Relaxed structures from a DFT study of MoI4 (Cmc21)

They can include metastable forms and reference structures, such as a clean host or a free molecule. Learned potentials proposed many of the starting structures, and made any amorphous part.

A crystal (MoI4, net moment 4.7 μB), relaxed in rev-vdW-DF2:
{"group": "Cmc2_1", "cell": {"a": 7.305, "b": 13.317, "c": 14.264}, "sites": [["I", "4a", 0, 0.0089, 0.6975], ["I", "4a", 0, 0.2365, 0.0356], ["I", "4a", 0, 0.2409, 0.5497], ["I", "4a", 0, 0.4855, 0.7097], ["I", "8b", 0.2387, 0.2617, 0.2816], ["I", "8b", 0.241, 0.4889, 0.9648], ["Mo", "8b", 0.206, 0.3753, 0.1231]]}

A crystal (MoI4), relaxed in rev-vdW-DF2:
{"group": "Cmc2_1", "cell": {"a": 7.306, "b": 13.277, "c": 14.182}, "sites": [["I", "4a", 0, 0.0075, 0.6977], ["I", "4a", 0, 0.2365, 0.0355], ["I", "4a", 0, 0.2407, 0.5495], ["I", "4a", 0, 0.4841, 0.71], ["I", "8b", 0.2389, 0.2626, 0.2825], ["I", "8b", 0.2415, 0.4892, 0.9637], ["Mo", "8b", 0.2051, 0.3762, 0.1231]]}

A crystal (MoI4, net moment 12 μB), relaxed in rev-vdW-DF2:
{"group": "P2/c", "cell": {"a": 6.957, "b": 12.078, "c": 14.647, "beta": 118.25}, "sites": [["I", "4g", 0.0286, 0.4207, 0.627], ["I", "4g", 0.0399, 0.2521, 0.1242], ["I", "4g", 0.0505, 0.0913, 0.6271], ["I", "4g", 0.4351, 0.4155, 0.3665], ["I", "4g", 0.451, 0.2454, 0.8705], ["I", "4g", 0.4691, 0.0791, 0.3752], ["Mo", "2e", 0, 0.255, 0.75], ["Mo", "2e", 0, 0.3948, 0.25], ["Mo", "2f", 0.5, 0.0701, 0.75]]}

A crystal (MoI4, net moment 12 μB), relaxed in rev-vdW-DF2:
{"group": "P-31m", "cell": {"a": 13.843, "c": 6.531}, "sites": [["I", "6k", 0, 0.1704, 0.7668], ["I", "6k", 0, 0.3282, 0.2463], ["I", "12l", 0.1682, 0.4955, 0.7533], ["Mo", "6i", 0.1727, 0.3453, 0]]}
